Relaxed structures: Pnma NiGe(101) on P42/mnm TiO2(110)

2 cells of NiGe(101) on 3 of TiO2(110), with [010] along [1-11]; the film is strained by +4.4% and +2.5% in the plane and −2.2% along its normal. The learned potential PET-MAD placed the film on the substrate, for up to three pairs of terminations. DFT then relaxed up to 6 Å on each side of the interface, with the rest of the substrate held and the rest of the film rigid, and the same atoms of each slab alone.

The interface (24 Ge, 24 Ni, 72 O and 36 Ti atoms), relaxed in r2SCAN+rVV10:
156
Lattice="2.9574 6.4877 0 -5.9148 6.4877 0 0 0 44.8" pbc="T T F"
O -5.905 6.484 7.248
O -2.947 6.484 7.248
O 0.01 6.484 7.248
Ti -4.418 6.491 8.31
Ti -1.461 6.491 8.31
Ti 1.497 6.491 8.31
O -1.474 2.026 8.376
O -1.473 4.46 8.382
O 1.485 4.46 8.382
O -4.431 8.514 8.376
O -1.474 8.514 8.376
O -1.473 10.948 8.382
Ti -2.954 3.245 8.703
Ti 0.004 3.245 8.703
Ti -2.954 9.732 8.703
O 0 0.003 9.786
O -2.957 6.491 9.786
O 0 6.491 9.786
O 0 3.242 10.501
O -2.957 9.73 10.501
O 0 9.73 10.501
Ti -5.903 6.487 11.638
Ti -2.946 6.487 11.638
Ti 0.012 6.487 11.638
O -4.437 5.187 11.747
O -1.48 5.187 11.747
O 1.478 5.187 11.747
O -4.437 7.786 11.748
O -1.479 7.786 11.748
O 1.478 7.786 11.748
Ti -1.479 3.243 11.859
Ti 1.478 3.243 11.859
Ti -1.479 9.731 11.859
O -2.957 3.244 13.035
O 0 3.244 13.035
O -2.957 9.732 13.035
O 0 0 13.739
O -2.957 6.488 13.739
O 0 6.488 13.739
O -1.479 1.974 15.009
Ti -2.957 3.244 15.009
Ti 0 3.244 15.009
O -1.479 4.514 15.009
O 1.479 4.514 15.009
Ti -4.436 6.488 15.009
Ti -1.479 6.488 15.009
Ti 1.479 6.488 15.009
O -4.436 8.462 15.009
O -1.479 8.462 15.009
Ti -2.957 9.732 15.009
O -1.479 11.001 15.009
O 0 0 16.279
O -2.957 6.488 16.279
O 0 6.488 16.279
O -2.957 3.244 16.983
O 0 3.244 16.983
O -2.957 9.732 16.983
Ti 0 0 18.253
Ti -1.479 3.244 18.253
Ti 1.479 3.244 18.253
O -4.436 5.218 18.253
O -1.479 5.218 18.253
O 1.479 5.218 18.253
Ti -2.957 6.488 18.253
Ti 0 6.488 18.253
O -4.436 7.758 18.253
O -1.479 7.758 18.253
O 1.479 7.758 18.253
Ti -1.479 9.732 18.253
O -2.957 3.244 19.522
O 0 3.244 19.522
O -2.957 9.732 19.522
O 0 0 20.226
O -2.957 6.488 20.226
O 0 6.488 20.226
Ti -1.48 6.495 21.413
O -1.481 1.96 21.497
Ti -2.95 3.247 21.5
Ti -0.006 3.244 21.515
O -1.478 4.524 21.5
O 1.473 4.523 21.499
Ti -4.45 6.491 21.463
Ti 1.497 6.485 21.457
O -4.436 8.447 21.506
O -1.478 8.448 21.508
Ti -2.958 9.733 21.499
O -1.477 11.012 21.505
O -2.947 6.479 22.791
O 0.001 6.479 22.798
O 2.949 6.487 22.802
O -2.932 3.237 23.469
O -0.02 3.24 23.48
O -2.972 9.742 23.46
Ti -2.943 6.503 24.616
Ti 0.006 6.485 24.608
Ti 1.442 3.246 24.735
Ti -1.439 9.741 24.697
Ti -2.952 12.967 24.678
O -4.425 5.226 24.804
O -4.436 7.721 24.841
O -1.469 7.734 24.813
Ti -1.484 3.242 24.885
O 1.471 5.235 24.866
O -1.47 5.258 24.93
O 1.481 7.719 24.905
O 0.026 3.235 26.02
O -2.969 9.666 25.987
O -0.045 9.727 25.994
Ge -4.531 5.82 27.651
Ge -2.831 8.903 27.704
Ni 0.587 3.405 27.798
Ni 2.144 6.63 27.761
Ni -0.582 10.011 27.808
Ni -2.314 6.609 27.863
Ge -0.072 7.53 28.205
Ge -1.487 4.468 28.536
Ge -0.25 1.825 29.224
Ge 1.19 5.136 29.214
Ge -1.671 10.329 29.843
Ni -3.958 9.379 29.889
Ni -2.457 2.759 29.967
Ni -5.474 6.088 30.004
Ge -3.27 7.047 29.961
Ni -1.021 6.209 30.072
Ni -1.939 8.467 31.42
Ni -0.423 1.95 31.528
Ge -1.216 4.241 31.524
Ni -3.4 5.196 31.474
Ni 1.044 5.191 31.531
Ge 0.283 7.501 31.585
Ge -4.161 9.423 32.213
Ge -2.707 12.664 32.273
Ge -2.882 6.929 33.017
Ge -1.403 10.172 33.017
Ni -2.199 4.676 33.731
Ni -0.72 7.92 33.731
Ge -1.406 2.369 33.757
Ge 0.072 5.613 33.757
Ni -5.139 7.902 33.808
Ni -3.66 11.146 33.808
Ni -0.19 3.78 35.275
Ni -3.141 7.007 35.296
Ni 1.289 7.024 35.275
Ni -1.663 10.251 35.296
Ge -5.364 6.05 35.368
Ge -3.886 9.293 35.368
Ge -2.395 4.731 36.041
Ge -0.916 7.975 36.041
Ge -1.162 2.269 37.017
Ge 0.317 5.513 37.017
Ni 1.093 3.211 37.428
Ni -1.875 6.456 37.449
Ni 2.572 6.454 37.428
Ni -0.396 9.7 37.449
Ge -4.079 7.408 37.58
Ge -2.6 10.652 37.58

The strained slab of Pnma NiGe(101) alone (24 Ge and 24 Ni atoms), relaxed in r2SCAN+rVV10:
48
Lattice="2.9574 6.4877 0 -5.9148 6.4877 0 0 0 23.04" pbc="T T F"
Ge -4.556 5.713 6.623
Ge -3.077 8.957 6.623
Ni 0.644 3.414 6.714
Ni -2.353 6.668 6.742
Ni 2.123 6.658 6.714
Ni -0.874 9.912 6.742
Ge -1.577 4.37 7.158
Ge -0.099 7.614 7.158
Ge -0.349 1.908 8.093
Ge 1.13 5.152 8.093
Ge -3.285 7.082 8.811
Ge -1.806 10.325 8.811
Ni -2.552 2.866 8.883
Ni -5.508 6.126 8.887
Ni -1.073 6.11 8.883
Ni -4.029 9.37 8.887
Ni -3.454 5.202 10.347
Ni -1.976 8.446 10.347
Ni -0.471 1.944 10.411
Ge -1.261 4.247 10.422
Ni 1.008 5.188 10.411
Ge 0.217 7.491 10.422
Ge -4.231 9.423 11.158
Ge -2.752 12.666 11.158
Ge -2.933 6.927 11.907
Ge -1.454 10.171 11.907
Ge -1.457 2.368 12.648
Ni -2.25 4.675 12.621
Ge 0.022 5.612 12.648
Ni -0.771 7.919 12.621
Ni -5.19 7.901 12.699
Ni -3.711 11.145 12.699
Ni -0.241 3.779 14.165
Ni -3.192 7.006 14.187
Ni 1.238 7.022 14.165
Ni -1.714 10.25 14.187
Ge -5.415 6.048 14.258
Ge -3.936 9.292 14.258
Ge -2.446 4.73 14.932
Ge -0.967 7.974 14.932
Ge -1.212 2.268 15.907
Ge 0.266 5.512 15.907
Ni 1.042 3.209 16.319
Ni -1.926 6.455 16.34
Ni 2.521 6.453 16.319
Ni -0.447 9.698 16.34
Ge -4.13 7.407 16.471
Ge -2.651 10.65 16.471

The interface (24 Ge, 24 Ni, 72 O and 36 Ti atoms), relaxed in r2SCAN+rVV10:
156
Lattice="2.9574 6.4877 0 -5.9148 6.4877 0 0 0 44.8" pbc="T T F"
O -5.905 6.484 7.085
O -2.947 6.484 7.085
O 0.01 6.484 7.085
Ti -4.418 6.491 8.147
Ti -1.461 6.491 8.147
Ti 1.497 6.491 8.147
O -1.474 2.026 8.213
O -1.473 4.46 8.219
O 1.485 4.46 8.219
O -4.431 8.514 8.213
O -1.474 8.514 8.213
O -1.473 10.948 8.219
Ti -2.954 3.245 8.54
Ti 0.004 3.245 8.54
Ti -2.954 9.732 8.54
O 0 0.003 9.623
O -2.957 6.491 9.623
O 0 6.491 9.623
O 0 3.242 10.337
O -2.957 9.73 10.337
O 0 9.73 10.337
Ti -5.903 6.487 11.475
Ti -2.946 6.487 11.475
Ti 0.012 6.487 11.475
O -4.437 5.187 11.584
O -1.48 5.187 11.584
O 1.478 5.187 11.584
O -4.437 7.786 11.584
O -1.479 7.786 11.584
O 1.478 7.786 11.584
Ti -1.479 3.243 11.696
Ti 1.478 3.243 11.696
Ti -1.479 9.731 11.696
O -2.957 3.244 12.872
O 0 3.244 12.872
O -2.957 9.732 12.872
O 0 0 13.576
O -2.957 6.488 13.576
O 0 6.488 13.576
O -1.479 1.974 14.845
Ti -2.957 3.244 14.845
Ti 0 3.244 14.845
O -1.479 4.514 14.845
O 1.479 4.514 14.845
Ti -4.436 6.488 14.845
Ti -1.479 6.488 14.845
Ti 1.479 6.488 14.845
O -4.436 8.462 14.845
O -1.479 8.462 14.845
Ti -2.957 9.732 14.845
O -1.479 11.001 14.845
O 0 0 16.115
O -2.957 6.488 16.115
O 0 6.488 16.115
O -2.957 3.244 16.819
O 0 3.244 16.819
O -2.957 9.732 16.819
Ti 0 0 18.089
Ti -1.479 3.244 18.089
Ti 1.479 3.244 18.089
O -4.436 5.218 18.089
O -1.479 5.218 18.089
O 1.479 5.218 18.089
Ti -2.957 6.488 18.089
Ti 0 6.488 18.089
O -4.436 7.758 18.089
O -1.479 7.758 18.089
O 1.479 7.758 18.089
Ti -1.479 9.732 18.089
O -2.957 3.244 19.359
O 0 3.244 19.359
O -2.957 9.732 19.359
O 0 0 20.063
O -2.957 6.488 20.063
O 0 6.488 20.063
O -1.476 1.965 21.336
Ti -2.948 3.245 21.321
O -1.478 4.527 21.331
O 1.471 4.526 21.323
Ti -4.452 6.482 21.294
Ti -1.479 6.493 21.252
Ti 1.491 6.484 21.294
Ti -2.969 9.732 21.339
O -1.471 11.013 21.344
Ti -0.006 3.248 21.379
O -4.439 8.452 21.35
O -1.476 8.454 21.357
O -2.947 6.484 22.613
O 0.004 6.478 22.63
O 2.948 6.488 22.627
O -2.893 3.252 23.31
O -0.019 3.281 23.345
O -2.999 9.784 23.292
Ti -2.954 6.542 24.436
Ti -1.444 9.794 24.449
Ti -0.011 6.515 24.455
Ti 2.922 6.519 24.509
Ti 1.416 3.268 24.629
O -4.426 5.248 24.571
O -4.441 7.755 24.647
O -1.475 7.768 24.57
O 1.47 5.267 24.732
O 1.479 7.762 24.714
Ti -1.505 3.281 24.766
O -1.47 5.293 24.787
O -2.926 9.635 25.805
O -0.09 9.813 25.838
O 0.027 3.246 25.924
Ge -4.849 5.985 27.172
Ge -2.668 8.817 27.428
Ge -0.314 7.546 27.599
Ni -0.754 10.316 27.695
Ni 0.504 3.351 27.779
Ni -2.644 6.478 27.847
Ni 1.873 6.678 27.963
Ge -1.525 4.381 28.198
Ni -2.169 2.412 29.314
Ge 0.057 1.633 29.382
Ge 1.573 4.84 29.362
Ni -0.515 6.016 29.414
Ni -4.974 5.807 29.47
Ni -3.688 9.033 29.474
Ge -1.365 10.033 29.968
Ge -2.835 6.809 30.146
Ge -1.566 4.295 30.926
Ge -0.104 7.606 31.01
Ge 1.365 3.006 31.645
Ge -3.041 12.713 31.617
Ni -0.871 2.051 31.663
Ni -3.796 5.253 31.686
Ni 0.608 5.29 31.658
Ni -2.336 8.582 31.651
Ni -1.795 4.375 33.25
Ni -4.762 7.637 33.16
Ni -0.316 7.619 33.25
Ni -3.283 10.881 33.16
Ge -2.572 6.672 33.25
Ge -1.094 9.916 33.25
Ge -1.108 2.117 33.976
Ge 0.371 5.361 33.976
Ge -4.25 9.363 34.748
Ge -2.771 12.607 34.748
Ni -3.566 7.112 35.409
Ni -2.087 10.355 35.409
Ge -2.771 4.803 35.49
Ge -1.292 8.047 35.49
Ni -0.561 3.828 35.578
Ni 0.918 7.072 35.578
Ni -1.385 6.134 36.794
Ni 0.093 9.378 36.794
Ni -4.292 9.344 37.02
Ni -2.813 12.588 37.02
Ge -0.66 1.921 37.061
Ge 0.818 5.165 37.061
Ge -3.518 7.038 37.722
Ge -2.04 10.282 37.722

The strained slab of Pnma NiGe(101) alone (24 Ge and 24 Ni atoms), relaxed in r2SCAN+rVV10:
48
Lattice="2.9574 6.4877 0 -5.9148 6.4877 0 0 0 24" pbc="T T F"
Ge -4.008 8.797 6.676
Ge -3.154 11.321 6.905
Ge -0.416 7.776 7.306
Ge -2.172 4.652 7.396
Ni -2.597 7.084 7.484
Ni -1.331 9.949 7.505
Ni 0.123 3.669 7.661
Ni 1.588 6.732 7.756
Ni -2.125 2.664 8.892
Ni -0.758 5.895 8.943
Ge 0.043 1.693 8.958
Ni -5.186 5.828 9.019
Ni -3.604 9.188 9.022
Ge 1.374 4.912 9.184
Ge -2.984 6.893 9.691
Ge -1.401 10.122 9.741
Ge -1.698 4.385 10.511
Ge -0.201 7.655 10.482
Ni -0.959 2.142 11.249
Ge 1.299 3.071 11.215
Ge 2.772 6.339 11.212
Ni -3.911 5.384 11.293
Ni 0.474 5.408 11.294
Ni -2.418 8.605 11.288
Ni -4.847 7.716 12.749
Ni -3.368 10.96 12.749
Ni -1.879 4.455 12.839
Ge -2.657 6.751 12.84
Ni -0.401 7.699 12.839
Ge -1.178 9.995 12.84
Ge -1.192 2.196 13.565
Ge 0.287 5.44 13.565
Ge -4.334 9.442 14.338
Ge -2.855 12.686 14.338
Ni -3.65 7.191 14.998
Ni -2.171 10.435 14.998
Ge -2.855 4.882 15.079
Ge -1.377 8.126 15.079
Ni -0.645 3.907 15.168
Ni 0.834 7.151 15.168
Ni -1.47 6.213 16.384
Ni 0.009 9.457 16.384
Ni -4.377 9.423 16.61
Ni -2.898 12.667 16.61
Ge -0.745 2 16.65
Ge 0.734 5.244 16.65
Ge -3.603 7.117 17.311
Ge -2.124 10.361 17.311
